Relaxed structures from a DFT study of interstitial F at the coincidence interface of B20 CoSi(001) with N-terminated TiN(111)

They can include metastable forms and reference structures, such as a clean host or a free molecule. Learned potentials proposed many of the starting structures, and made any amorphous part.

A periodic cell (Co72FN60Si72Ti45, net moment 8.2 μB), relaxed in r2SCAN with the first 54 atoms held:
250
Lattice="8.7644 0 0 -4.3822 13.1466 0 0.7467 -0.1852 22.2947" pbc="T T T"
Ti 0.09 1.75 17.892
Ti 5.977 6.956 17.897
Ti 0.124 12.297 17.925
Ti 6.015 1.684 18.019
Ti 1.597 4.384 18.033
Ti 4.493 4.379 17.973
Ti 3.064 6.923 18.027
Ti 3.074 1.722 18.06
Ti 7.395 4.309 18.058
Ti 0.034 7.047 18.051
Ti 1.582 9.596 18.06
Ti 4.477 9.56 18.067
Ti -1.312 9.662 18.142
Ti -2.784 12.291 18.069
Ti 3.059 12.15 18.187
N 5.948 5.239 18.941
N 3.077 0.031 19.008
N 5.958 -0.015 18.958
N 1.532 2.603 18.969
N 4.574 2.638 19.04
N 7.462 2.602 19.043
N 3.011 5.203 19.038
N 0.084 5.272 19.012
N 8.906 0.105 19.114
N 4.559 7.703 19.064
N -1.406 7.953 19.092
N 0.186 10.664 19.104
N 1.567 7.877 19.211
N 3.033 10.432 19.178
N -2.846 10.471 19.238
Co 2.188 0.262 20.638
Si 5.327 7.133 20.629
Co -2.133 9.058 20.647
Co 2.132 9.245 20.639
Co 6.234 0.248 20.744
Si 5.294 2.733 20.652
Si 1.304 2.799 20.677
Si 0.887 11.247 20.675
Si -0.209 4.94 20.756
Co 2.172 4.979 20.778
Co 6.237 5.01 20.767
Si 1.281 7.085 20.806
Si -3.098 11.272 20.809
Si 8.546 0.301 20.894
Co 7.627 2.656 21.034
Co 3.392 11.308 21.538
Si 4.17 0.264 21.617
Si -0.113 9.065 21.648
Si 4.188 4.735 21.657
Co -0.956 6.961 21.7
Si 4.215 9.076 21.666
Co 3.294 2.582 21.787
Co 3.347 6.999 21.851
Co -1.056 11.274 21.852
Co 0.267 1.784 0.306
Co 4.817 1.886 0.504
Si 5.761 4.084 0.524
Si 1.22 4.11 0.626
Co 0.402 6.208 0.627
Co 0.444 10.623 0.633
Co 4.791 10.566 0.634
Si 1.312 12.837 0.611
Si -3.149 12.881 0.634
Co 4.811 6.245 0.678
Si 1.282 8.511 0.704
Si 5.693 8.451 0.657
Si 7.008 1.888 1.28
Si 2.671 1.856 1.48
Co -0.855 3.978 1.547
Co 3.587 4.014 1.542
Si -1.695 6.222 1.451
Si 2.676 6.251 1.549
Si 2.648 10.7 1.474
Co 3.53 12.803 1.535
Co -0.827 8.393 1.566
Co 3.565 8.425 1.589
Si -1.691 10.638 1.565
Co -0.831 12.806 1.555
Co 1.323 0.578 2.787
Co 5.732 0.583 2.765
Si 0.459 2.678 2.803
Si 4.881 2.683 2.799
Co 1.338 4.92 2.791
Co 5.74 4.918 2.759
Co 5.718 9.337 2.814
Co 1.348 9.353 2.824
Si 0.487 7.08 2.856
Si 4.878 7.082 2.859
Si 0.487 11.498 2.861
Si 4.851 11.492 2.856
Si 7.85 0.538 3.641
Si -0.887 4.891 3.646
Si 3.491 0.521 3.67
Co 2.61 2.737 3.679
Co 6.987 2.753 3.683
Si 3.497 4.881 3.659
Co -1.757 7.138 3.697
Co 2.623 7.14 3.714
Si -0.887 9.293 3.678
Si 3.479 9.313 3.685
Co -1.76 11.535 3.731
Co 2.615 11.543 3.718
Co 0.425 1.84 4.967
Co 4.82 1.838 4.97
Si 1.301 4.07 4.995
Si 5.681 4.062 5.01
Co 0.442 6.229 4.973
Co 4.818 6.219 4.962
Si 1.312 8.483 5.024
Si 5.689 8.479 5.013
Co 0.423 10.629 4.999
Co 4.797 10.635 5.001
Si -3.091 12.853 5.03
Si 1.294 12.852 5.053
Si 2.683 1.879 5.831
Si 7.049 1.891 5.845
Si -1.693 6.282 5.795
Si 2.687 6.283 5.826
Co -0.845 4.03 5.859
Co 3.548 4.006 5.861
Co 3.538 8.446 5.891
Co -0.817 8.464 5.895
Si -1.683 10.697 5.872
Si 2.662 10.7 5.876
Co -0.829 12.796 5.939
Co 3.515 12.804 5.913
Co 1.38 0.571 7.145
Si 0.499 2.729 7.144
Co 1.391 4.956 7.109
Co 5.756 4.955 7.113
Si 4.873 7.111 7.142
Co 1.36 9.393 7.116
Co 5.776 9.377 7.102
Co 5.743 0.584 7.176
Si 0.517 7.147 7.215
Si 4.858 11.519 7.209
Si 4.858 2.679 7.25
Si 0.465 11.489 7.41
Co -1.713 7.167 7.915
Si -0.851 4.938 7.956
Si 3.486 4.859 7.987
Si 3.526 0.517 8.113
Si 7.811 0.475 8.085
Co 2.655 2.726 8.071
Co 6.984 2.818 8.133
Co 2.612 7.149 8.051
Si -0.779 9.334 8.107
Si 3.417 9.259 8.059
Co -1.748 11.491 8.142
Co 2.475 11.561 8.417
Co 0.402 1.879 9.159
Co 4.797 6.191 9.168
Si 5.701 8.507 9.215
Co 4.768 10.597 9.201
Co 0.592 6.184 9.28
Si 1.39 4.069 9.359
Si 5.666 4.148 9.353
Si -3.116 12.897 9.382
Co 4.857 1.823 9.507
Co 0.393 10.534 9.969
Si 7.16 1.886 10.245
Co 3.683 8.183 10.176
Co -0.995 8.375 10.173
Si 1.257 12.857 10.195
Co -0.663 4.106 10.341
F -1.268 6.146 10.319
Si 2.778 6.057 10.257
Si 1.359 8.221 10.3
Co -1.079 12.867 10.275
Si 2.336 1.885 10.362
Co 3.612 3.887 10.375
Si 2.804 10.335 10.354
Si -2.024 10.541 10.39
Co 3.669 12.893 10.366
Si 5.924 6.847 11.082
N 7.364 2.624 11.849
N 1.634 2.454 11.934
N 4.482 2.684 11.881
N 3.029 5.272 11.874
N 8.907 -0.079 12.049
N -1.513 7.823 12.004
N 1.524 7.837 12.05
N 4.561 7.798 11.965
N -2.743 10.479 12.014
N 0.156 10.497 12.031
N 1.577 13.015 11.972
N 3.042 -0.006 12.082
N 0.118 5.139 12.061
N 5.915 5.398 12.088
N 3.013 10.505 12.067
Ti 4.514 0.959 12.902
Ti 0.16 3.45 12.925
Ti 0.031 8.772 12.941
Ti 7.441 0.817 12.961
Ti 3.035 3.498 12.991
Ti 5.923 3.572 12.97
Ti 1.525 6.077 13.038
Ti 3.08 8.703 12.98
Ti -1.294 11.439 12.997
Ti 4.53 11.396 13.031
Ti 1.58 0.816 13.105
Ti -1.285 6.055 13.149
Ti 1.552 11.344 13.144
Ti 4.439 6.109 13.214
Ti 5.942 8.794 13.195
N 5.954 1.734 14.24
N 0.101 1.715 14.289
N 3.063 1.737 14.289
N 1.569 4.321 14.283
N 7.419 4.332 14.279
N 4.479 4.352 14.292
N 0.111 6.992 14.332
N 2.995 7.011 14.33
N -1.331 9.623 14.345
N 1.563 9.591 14.337
N 4.47 9.625 14.336
N -2.801 12.221 14.342
N 0.123 12.241 14.344
N 3.049 12.244 14.318
N 5.954 7.011 14.377
Ti 7.412 2.63 15.445
Ti 3.05 -0.019 15.516
Ti 5.981 -0.001 15.502
Ti 1.577 2.589 15.5
Ti 4.498 2.622 15.479
Ti 3.015 5.227 15.514
Ti 5.948 5.256 15.517
Ti -1.344 7.882 15.549
Ti 1.573 7.872 15.536
Ti 8.862 -0.062 15.568
Ti 0.108 5.197 15.552
Ti 4.464 7.88 15.568
Ti -2.802 10.493 15.581
Ti 0.086 10.475 15.556
Ti 3.063 10.488 15.574
N 1.593 0.851 16.738
N 4.507 0.896 16.711
N 7.421 0.857 16.699
N 0.105 3.485 16.698
N 3.027 3.475 16.72
N 5.969 3.479 16.689
N -1.322 6.116 16.724
N 4.471 6.097 16.727
N 1.606 11.376 16.747
N 1.552 6.124 16.754
N 3.021 8.725 16.809
N 0.105 8.774 16.796
N 5.963 8.772 16.777
N -1.353 11.385 16.773
N 4.492 11.363 16.828

A slab (Co72FN60Si72Ti45, net moment 1.7 μB), relaxed in r2SCAN with the first 54 atoms held:
250
Lattice="8.7644 0 0 -4.3822 13.1466 0 0 0 33.54" pbc="T T F"
Ti 0.09 1.75 12.358
Ti 4.493 4.379 12.439
Ti 5.977 6.956 12.363
Ti 0.124 12.297 12.391
Ti 3.074 1.722 12.526
Ti 6.015 1.684 12.485
Ti -1.369 4.309 12.524
Ti 1.597 4.384 12.499
Ti 3.064 6.923 12.493
Ti 0.034 7.047 12.517
Ti 1.582 9.596 12.526
Ti 4.477 9.56 12.533
Ti -2.784 12.291 12.535
Ti -1.312 9.662 12.608
Ti 3.059 12.15 12.653
N 1.532 2.603 13.435
N 5.948 5.239 13.408
N 1.576 13.132 13.424
N 3.077 0.031 13.474
N 4.574 2.638 13.506
N 7.462 2.602 13.509
N 3.011 5.203 13.504
N 0.084 5.272 13.478
N 4.559 7.703 13.53
N 0.142 0.105 13.58
N -1.406 7.953 13.558
N 3.033 10.432 13.644
N 0.186 10.664 13.57
N 1.567 7.877 13.677
N -2.846 10.471 13.704
Co 2.188 0.262 15.104
Si 5.294 2.733 15.118
Si 1.304 2.799 15.143
Si 5.327 7.133 15.095
Co -2.133 9.058 15.113
Co 2.132 9.245 15.105
Si 0.887 11.247 15.142
Co 6.234 0.248 15.21
Si -0.209 4.94 15.222
Co 2.172 4.979 15.244
Co 6.237 5.01 15.233
Si 1.281 7.085 15.272
Si -3.098 11.272 15.275
Si 8.546 0.301 15.36
Co 7.627 2.656 15.5
Co 3.392 11.308 16.004
Si 4.17 0.264 16.083
Si 4.188 4.735 16.123
Si -0.113 9.065 16.114
Si 4.215 9.076 16.132
Co -0.956 6.961 16.166
Co 3.294 2.582 16.253
Co 3.347 6.999 16.317
Co -1.056 11.274 16.318
F 5.96 7.109 4.072
Si 5.963 7.083 5.63
N 5.964 5.505 6.391
N -1.465 7.843 6.449
N 0.114 0.021 6.523
N 3.05 0.024 6.521
N 5.965 0.008 6.52
N 1.583 2.656 6.498
N 4.52 2.684 6.476
N 7.409 2.684 6.473
N 4.631 7.844 6.454
N 1.582 7.926 6.502
N 0.116 10.518 6.52
N 3.051 10.514 6.529
N 0.108 5.305 6.56
N 3.055 5.303 6.56
N -2.801 10.53 6.59
Ti 5.964 3.629 7.159
Ti 1.58 0.939 7.285
Ti 4.516 0.949 7.271
Ti 7.416 0.953 7.27
Ti 0.13 3.555 7.289
Ti 3.036 3.553 7.293
Ti 1.582 6.211 7.323
Ti 0.109 8.822 7.264
Ti 3.052 8.82 7.278
Ti 1.584 11.438 7.314
Ti -1.326 11.478 7.326
Ti 4.489 11.478 7.34
Ti -1.24 6.135 7.533
Ti 4.402 6.131 7.538
Ti -2.806 8.952 7.535
N 5.965 1.743 8.776
N 0.115 1.757 8.785
N 3.048 1.758 8.786
N -1.359 4.396 8.753
N 1.581 4.364 8.812
N 4.521 4.4 8.758
N 0.121 7.022 8.802
N 3.034 7.025 8.797
N -1.329 9.618 8.818
N 1.578 9.616 8.798
N 4.496 9.618 8.823
N 0.121 12.242 8.81
N 3.048 12.24 8.813
N -2.801 12.26 8.834
N 5.971 7.012 8.885
Ti 3.031 0.004 9.942
Ti 5.991 0.003 9.942
Ti 1.58 2.623 9.928
Ti 4.507 2.655 9.925
Ti 7.416 2.661 9.885
Ti 0.134 5.249 10.019
Ti 3.017 5.246 9.984
Ti 5.967 5.291 9.977
Ti -1.342 7.917 10.012
Ti 1.588 7.871 10
Ti 4.495 7.888 10.031
Ti 0.126 10.507 9.967
Ti 3.055 10.487 10.006
Ti -4.266 13.117 9.988
Ti -2.804 10.518 10.056
N 7.423 0.866 11.145
N 0.106 3.501 11.146
N 5.97 3.487 11.139
N 1.593 0.862 11.183
N 4.51 0.893 11.157
N 3.039 3.485 11.174
N -1.317 6.134 11.182
N 1.558 6.137 11.22
N 4.479 6.105 11.181
N -2.795 8.787 11.241
N 0.115 8.788 11.247
N -1.345 11.401 11.215
N 1.609 11.383 11.198
N 3.031 8.737 11.258
N 4.492 11.377 11.272
Co 1.007 1.596 17.077
Co 5.558 1.698 17.28
Si 6.506 3.892 17.304
Si 1.958 3.913 17.408
Co 1.143 6.013 17.409
Si -2.33 8.253 17.445
Co -3.235 10.38 17.393
Co 1.186 10.421 17.413
Si 2.046 12.642 17.381
Si -2.402 12.692 17.404
Co 5.55 6.048 17.461
Si 2.024 8.308 17.489
Si 7.748 1.697 18.059
Si -0.957 6.025 18.233
Si 3.408 1.668 18.256
Co 4.329 3.821 18.328
Si 3.411 6.058 18.332
Si -0.956 10.438 18.34
Si 3.385 10.484 18.254
Co -0.092 12.608 18.332
Co 4.274 12.585 18.307
Co -0.117 3.783 18.355
Co -0.087 8.189 18.352
Co 4.299 8.219 18.368
Co 6.48 0.383 19.541
Co 2.057 0.378 19.564
Si 1.198 2.481 19.61
Si 5.618 2.485 19.593
Co 2.075 4.724 19.587
Co 6.48 4.725 19.559
Co -2.299 9.123 19.611
Co 2.081 9.14 19.621
Si -3.175 11.277 19.645
Si 1.219 11.288 19.646
Si 1.214 6.871 19.666
Si 5.611 6.88 19.669
Si 4.222 0.326 20.448
Si 8.595 0.331 20.429
Co 3.341 2.547 20.479
Co 7.721 2.565 20.494
Si -0.154 4.688 20.469
Si 4.228 4.681 20.467
Co -1.024 6.919 20.527
Co 3.351 6.926 20.529
Si -0.158 9.07 20.482
Si 4.219 9.085 20.483
Co -1.028 11.326 20.52
Co 3.35 11.328 20.508
Co 1.153 1.638 21.779
Co 5.549 1.636 21.766
Si 2.028 3.865 21.836
Si 6.423 3.87 21.849
Co 1.155 6.005 21.808
Co 5.547 6.003 21.788
Si -2.348 8.253 21.848
Si 2.037 8.254 21.849
Co -3.222 10.404 21.788
Co 1.156 10.403 21.792
Si -2.357 12.65 21.825
Si 2.037 12.654 21.822
Si 3.403 1.688 22.635
Si 7.789 1.692 22.643
Si 3.406 10.454 22.649
Co -0.103 3.837 22.734
Co 4.274 3.82 22.702
Si -0.976 6.067 22.679
Si 3.413 6.062 22.659
Co -0.102 8.213 22.715
Co 4.277 8.21 22.71
Si -0.985 10.455 22.651
Co -0.109 12.6 22.692
Co 4.273 12.601 22.693
Co 2.087 0.381 23.969
Co 6.478 0.376 23.969
Si 5.584 2.511 24.048
Co 2.096 4.756 23.97
Co 6.473 4.753 23.988
Co -2.297 9.138 23.982
Co 2.09 9.143 23.977
Si -3.184 11.281 24.042
Si 1.203 11.287 24.045
Si 1.2 2.521 24.056
Si 1.199 6.89 24.071
Si 5.588 6.882 24.07
Si 4.211 0.31 24.848
Si -0.162 9.092 24.839
Si 8.601 0.304 24.858
Co 3.333 2.538 24.871
Co 7.723 2.533 24.878
Si 4.223 4.695 24.867
Co -1.042 6.937 24.911
Co 3.35 6.92 24.862
Si 4.219 9.073 24.867
Co -1.047 11.308 24.861
Co 3.335 11.303 24.863
Si -0.22 4.745 24.959
Co 5.567 1.583 26.137
Co 1.24 6.001 26.131
Co -3.187 10.385 26.148
Co 1.198 10.371 26.146
Co 1.188 1.605 26.151
Co 5.572 5.955 26.187
Si 6.42 3.783 26.381
Si 2.062 3.863 26.397
Si -2.334 8.241 26.354
Si 2.081 8.214 26.41
Si -2.309 12.608 26.421
Si 2.074 12.597 26.417
Co -0.124 8.158 26.937
Si 3.428 1.599 27.029
Si 7.794 1.567 27.041
Co -0.137 3.739 27.03
Co 4.246 3.769 26.988
Si 3.429 5.983 27.043
Co 4.261 8.167 26.996
Si -0.947 10.393 27.024
Si 3.436 10.376 27.032
Co 4.262 12.54 26.979
Co -0.119 12.551 26.97

A slab (Co72FN60Si72Ti45, net moment 1.9 μB), relaxed in r2SCAN with the first 54 atoms held:
250
Lattice="8.7644 0 0 -4.3822 13.1466 0 0 0 33.54" pbc="T T F"
Ti 0.09 1.75 12.358
Ti 4.493 4.379 12.439
Ti 5.977 6.956 12.363
Ti 0.124 12.297 12.391
Ti 3.074 1.722 12.526
Ti 6.015 1.684 12.485
Ti -1.369 4.309 12.524
Ti 1.597 4.384 12.499
Ti 3.064 6.923 12.493
Ti 0.034 7.047 12.517
Ti 1.582 9.596 12.526
Ti 4.477 9.56 12.533
Ti -2.784 12.291 12.535
Ti -1.312 9.662 12.608
Ti 3.059 12.15 12.653
N 1.532 2.603 13.435
N 5.948 5.239 13.408
N 1.576 13.132 13.424
N 3.077 0.031 13.474
N 4.574 2.638 13.506
N 7.462 2.602 13.509
N 3.011 5.203 13.504
N 0.084 5.272 13.478
N 4.559 7.703 13.53
N 0.142 0.105 13.58
N -1.406 7.953 13.558
N 3.033 10.432 13.644
N 0.186 10.664 13.57
N 1.567 7.877 13.677
N -2.846 10.471 13.704
Co 2.188 0.262 15.104
Si 5.294 2.733 15.118
Si 1.304 2.799 15.143
Si 5.327 7.133 15.095
Co -2.133 9.058 15.113
Co 2.132 9.245 15.105
Si 0.887 11.247 15.142
Co 6.234 0.248 15.21
Si -0.209 4.94 15.222
Co 2.172 4.979 15.244
Co 6.237 5.01 15.233
Si 1.281 7.085 15.272
Si -3.098 11.272 15.275
Si 8.546 0.301 15.36
Co 7.627 2.656 15.5
Co 3.392 11.308 16.004
Si 4.17 0.264 16.083
Si 4.188 4.735 16.123
Si -0.113 9.065 16.114
Si 4.215 9.076 16.132
Co -0.956 6.961 16.166
Co 3.294 2.582 16.253
Co 3.347 6.999 16.317
Co -1.056 11.274 16.318
N 0.122 0.021 6.531
N 3.042 0.026 6.529
N 5.964 0.025 6.524
N 1.582 2.661 6.504
N 4.502 2.661 6.503
N 7.426 2.661 6.5
N 0.123 5.304 6.514
N 3.039 5.304 6.512
N 5.963 5.306 6.503
N -1.339 7.935 6.531
N 1.583 7.93 6.54
N 4.499 7.934 6.536
N -2.802 10.549 6.549
N 0.122 10.549 6.544
N 3.043 10.546 6.552
Ti 1.579 0.946 7.275
Ti 4.505 0.944 7.272
Ti 7.427 0.946 7.271
Ti 0.122 3.581 7.26
Ti 3.042 3.583 7.263
Ti 5.963 3.582 7.252
Ti -1.34 6.212 7.279
Ti 1.581 6.21 7.294
Ti 4.503 6.208 7.279
Ti -2.804 8.829 7.311
Ti 0.123 8.83 7.309
Ti 3.042 8.832 7.323
Ti -1.34 11.456 7.306
Ti 1.583 11.459 7.309
Ti 4.502 11.454 7.323
N 0.121 1.744 8.816
N 3.042 1.745 8.82
N 5.964 1.741 8.814
N -1.342 4.372 8.8
N 1.583 4.37 8.813
N 4.5 4.38 8.802
N 0.119 7.014 8.837
N 3.034 7.011 8.837
N 5.969 7.016 8.82
N 0.123 12.251 8.841
N 3.047 12.251 8.844
N -1.337 9.64 8.859
N 1.577 9.632 8.869
N 4.504 9.639 8.858
N -2.802 12.255 8.854
Ti 3.028 0 9.935
Ti 1.578 2.637 9.912
Ti 4.504 2.636 9.935
Ti 7.42 2.665 9.882
Ti 3.038 5.276 9.928
Ti 5.96 5.293 9.919
Ti 1.61 13.14 9.945
Ti 0.119 5.291 9.973
Ti -1.337 7.916 9.954
Ti 1.584 7.895 10.007
Ti 4.485 7.901 9.986
Ti -2.807 10.496 10.02
Ti 0.127 10.52 9.97
Ti 3.053 10.496 10.022
Ti -4.267 13.12 9.984
N 0.106 3.502 11.142
N 5.969 3.494 11.139
N 1.592 0.863 11.187
N 4.505 0.898 11.166
N 7.428 0.865 11.156
N 3.038 3.496 11.169
N -1.326 6.144 11.161
N 1.559 6.131 11.203
N 4.488 6.108 11.163
N -2.799 8.778 11.224
N 0.11 8.78 11.246
N -1.351 11.396 11.216
N 1.608 11.383 11.21
N 3.036 8.729 11.258
N 4.5 11.371 11.272
Co 1.008 1.595 17.076
Co 5.558 1.698 17.279
Si 6.506 3.892 17.303
Si 1.96 3.914 17.408
Co 1.143 6.013 17.409
Si -2.33 8.252 17.446
Co -3.235 10.379 17.393
Co 1.186 10.421 17.412
Si 2.046 12.641 17.381
Si -2.401 12.691 17.404
Co 5.551 6.048 17.461
Si 2.024 8.307 17.49
Si 7.749 1.696 18.058
Si -0.957 6.026 18.233
Si 3.408 1.666 18.255
Co 4.329 3.821 18.328
Si 3.412 6.058 18.332
Si -0.955 10.436 18.34
Si 3.385 10.482 18.254
Co -0.091 12.606 18.331
Co 4.275 12.583 18.305
Co -0.115 3.782 18.351
Co -0.087 8.189 18.353
Co 4.3 8.219 18.369
Co 6.48 0.38 19.539
Co 2.06 0.375 19.564
Si 1.199 2.479 19.607
Si 5.617 2.483 19.59
Co 2.076 4.725 19.586
Co 6.479 4.724 19.557
Co -2.298 9.122 19.612
Co 2.081 9.138 19.623
Si -3.173 11.275 19.645
Si 1.22 11.286 19.646
Si 1.215 6.872 19.667
Si 5.61 6.88 19.67
Si 4.223 0.322 20.448
Si 8.596 0.327 20.427
Co 3.343 2.546 20.478
Co 7.72 2.56 20.486
Si -0.153 4.688 20.463
Si 4.229 4.682 20.466
Co -1.026 6.919 20.526
Co 3.353 6.926 20.531
Si -0.157 9.068 20.487
Si 4.22 9.084 20.485
Co -1.026 11.323 20.521
Co 3.352 11.325 20.508
Co 1.157 1.632 21.773
Co 5.55 1.632 21.761
Si 2.032 3.865 21.833
Si 6.421 3.866 21.842
Co 1.158 6.008 21.806
Co 5.546 6.002 21.794
Co -3.221 10.402 21.789
Co 1.157 10.404 21.792
Si -2.354 12.644 21.827
Si 2.038 12.65 21.822
Si -2.346 8.253 21.853
Si 2.034 8.252 21.853
Si 3.407 1.685 22.634
Si 7.788 1.682 22.635
Co -0.107 3.822 22.701
Co 4.276 3.824 22.7
Si -0.976 6.064 22.67
Si 3.407 6.061 22.662
Co -0.103 8.208 22.72
Co 4.275 8.207 22.715
Si -0.982 10.45 22.656
Si 3.406 10.451 22.651
Co -0.105 12.597 22.693
Co 4.275 12.597 22.692
Co 2.095 0.375 23.966
Co 6.475 0.373 23.969
Si 1.203 2.509 24.045
Si 5.585 2.508 24.042
Co 2.09 4.749 23.978
Co 6.475 4.751 23.987
Co -2.293 9.134 23.99
Co 2.091 9.141 23.981
Si -3.182 11.276 24.045
Si 1.205 11.283 24.047
Si 1.193 6.886 24.076
Si 5.585 6.889 24.067
Si 4.22 0.315 24.855
Si 8.603 0.305 24.853
Co 3.337 2.535 24.864
Co 7.719 2.527 24.858
Si -0.163 4.678 24.865
Si 4.217 4.688 24.87
Co -1.05 6.897 24.913
Co 3.327 6.915 24.88
Si -0.163 9.084 24.858
Si 4.216 9.069 24.873
Co -1.046 11.311 24.864
Co 3.341 11.301 24.866
Co 1.205 1.594 26.139
Co 5.585 1.606 26.142
Co 1.212 10.39 26.146
Co 1.167 5.975 26.172
Co 5.571 5.98 26.156
Co -3.185 10.379 26.152
Si 2.076 3.842 26.429
Si 6.465 3.857 26.414
Si -2.329 8.229 26.38
Si 2.063 8.215 26.431
Si -2.31 12.605 26.413
Si 2.07 12.608 26.404
Co -0.123 8.193 26.912
Si 3.443 1.609 27.028
Si 7.819 1.589 27.014
Co -0.107 3.737 26.963
Co 4.263 3.775 26.987
Si 3.419 5.982 27.042
Co 4.253 8.159 26.997
Si -0.935 10.375 27.015
Si 3.436 10.368 27.032
Co 4.259 12.541 26.981
Co -0.123 12.552 26.979
Si -0.94 5.945 27.197
F -1.257 6.101 28.785
